Relaxed crystal structures

ZnGa2As2S (Imm2), relaxed in r2SCAN:
{"group": "Imm2", "cell": {"a": 3.958, "b": 11.842, "c": 5.569}, "sites": [["Zn", "2a", 0, 0, 0], ["S", "2b", 0, 0.5, 0.7483], ["Ga", "4d", 0, 0.3329, 0.9873], ["As", "4d", 0, 0.1644, 0.7387]]}

ZnGaAsS (Pmm2), relaxed in r2SCAN:
{"group": "Pmm2", "cell": {"a": 3.937, "b": 3.965, "c": 5.47}, "sites": [["Zn", "1a", 0, 0, 0], ["S", "1c", 0.5, 0, 0.2546], ["Ga", "1d", 0.5, 0.5, 0.5086], ["As", "1b", 0, 0.5, 0.7556]]}

ZnInGaAs2S (Cm), relaxed in r2SCAN:
{"group": "Im", "cell": {"a": 12.178, "b": 4.066, "c": 5.708, "beta": 89.94}, "sites": [["Zn", "2a", 0, 0, 0], ["S", "2a", 0.4944, 0, 0.735], ["Ga", "2a", 0.3385, 0, 0.9858], ["In", "2a", 0.6716, 0, 0.9871], ["As", "2a", 0.1672, 0, 0.7667], ["As", "2a", 0.8474, 0, 0.7247]]}

Zn2InGaAs2S2 (Pm), relaxed in r2SCAN:
{"group": "Pm", "cell": {"a": 7.995, "b": 4.007, "c": 5.624, "beta": 89.93}, "sites": [["Zn", "1a", 0, 0, 0], ["S", "1b", 0.0062, 0.5, 0.2344], ["Zn", "1b", 0.2354, 0.5, 0.4987], ["S", "1a", 0.2346, 0, 0.7368], ["Ga", "1a", 0.4814, 0, 0.9749], ["As", "1b", 0.4659, 0.5, 0.2188], ["In", "1b", 0.7355, 0.5, 0.4742], ["As", "1a", 0.7465, 0, 0.7602]]}

ZnInGaAsPS (Cm), relaxed in r2SCAN:
{"group": "Im", "cell": {"a": 12.053, "b": 4.002, "c": 5.639, "beta": 90.09}, "sites": [["Zn", "2a", 0, 0, 0], ["S", "2a", 0.4986, 0, 0.7436], ["Ga", "2a", 0.344, 0, 1.0032], ["In", "2a", 0.6804, 0, 0.9902], ["As", "2a", 0.1725, 0, 0.7765], ["P", "2a", 0.8516, 0, 0.731]]}

ZnGa4As4S (Imm2), relaxed in r2SCAN:
{"group": "Imm2", "cell": {"a": 3.977, "b": 19.856, "c": 5.609}, "sites": [["Zn", "2a", 0, 0, 0], ["S", "2b", 0, 0.5, 0.747], ["As", "4d", 0, 0.0974, 0.7379], ["Ga", "4d", 0, 0.2005, 0.9728], ["As", "4d", 0, 0.3023, 0.7261], ["Ga", "4d", 0, 0.4007, 0.9891]]}

ZnGa4As4S (Cm), relaxed in r2SCAN:
{"group": "Im", "cell": {"a": 11.89, "b": 3.981, "c": 9.728, "beta": 105.68}, "sites": [["Zn", "2a", 0, 0, 0], ["Ga", "2a", 0.4026, 0, 0.8038], ["Ga", "2a", 0.7946, 0, 0.6049], ["Ga", "2a", 0.1972, 0, 0.4036], ["Ga", "2a", 0.5973, 0, 0.2054], ["S", "2a", 0.6006, 0, 0.4508], ["As", "2a", -0.0003, 0, 0.2494], ["As", "2a", 0.3949, 0, 0.0538], ["As", "2a", 0.7988, 0, 0.8546], ["As", "2a", 0.1987, 0, 0.6582]]}

CdZnGa3As3S2 (Cm), relaxed in r2SCAN:
{"group": "Im", "cell": {"a": 19.957, "b": 3.984, "c": 5.674, "beta": 89.9}, "sites": [["Zn", "2a", 0, 0, 0], ["S", "2a", 0.101, 0, 0.782], ["Ga", "2a", 0.205, 0, 0.9778], ["As", "2a", 0.3024, 0, 0.7124], ["Ga", "2a", 0.4002, 0, 0.9754], ["S", "2a", 0.4965, 0, 0.7338], ["Cd", "2a", 0.6013, 0, -0.0013], ["As", "2a", 0.7044, 0, 0.7214], ["Ga", "2a", 0.8055, 0, 0.9603], ["As", "2a", 0.9074, 0, 0.7218]]}

CdZnGa3As3S2 (Cm), relaxed in HSEsol:
{"group": "Im", "cell": {"a": 19.818, "b": 3.962, "c": 5.631, "beta": 89.9}, "sites": [["Zn", "2a", 0, 0, 0], ["S", "2a", 0.101, 0, 0.7796], ["Ga", "2a", 0.2048, 0, 0.9769], ["As", "2a", 0.3021, 0, 0.7111], ["Ga", "2a", 0.3998, 0, 0.9746], ["S", "2a", 0.4964, 0, 0.7346], ["Cd", "2a", 0.6008, 0, 0.9988], ["As", "2a", 0.7037, 0, 0.7205], ["Ga", "2a", 0.805, 0, 0.9592], ["As", "2a", 0.907, 0, 0.7207]]}

CdZnGa3As3S2 (Pmn21), relaxed in r2SCAN:
{"group": "Pmn2_1", "cell": {"a": 3.992, "b": 20.038, "c": 5.645}, "sites": [["Cd", "2a", 0, 0.0554, 0], ["S", "2a", 0, 0.1556, 0.72], ["Ga", "2a", 0, 0.2522, 0.9607], ["As", "2a", 0, 0.3495, 0.6984], ["Ga", "2a", 0, 0.4497, 0.9486], ["As", "2a", 0, 0.5498, 0.6995], ["Ga", "2a", 0, 0.6504, 0.9463], ["As", "2a", 0, 0.7522, 0.7079], ["Zn", "2a", 0, 0.8452, -0.0165], ["S", "2a", 0, 0.9457, 0.7743]]}

CdZnGa3As3S2 (Cmc21), relaxed in r2SCAN:
{"group": "Cmc2_1", "cell": {"a": 3.977, "b": 34.628, "c": 6.563}, "sites": [["Zn", "4a", 0, 0.0682, 0.008], ["S", "4a", 0, 0.0707, 0.3706], ["Cd", "4a", 0, 0.4648, 1.0251], ["S", "4a", 0, 0.4649, 0.4119], ["Ga", "4a", 0, 0.267, -0.0176], ["As", "4a", 0, 0.2663, 0.3564], ["Ga", "4a", 0, 0.6668, -0.0215], ["As", "4a", 0, 0.6663, 0.3547], ["Ga", "4a", 0, 0.8653, -0.0086], ["As", "4a", 0, 0.8675, 0.3623]]}
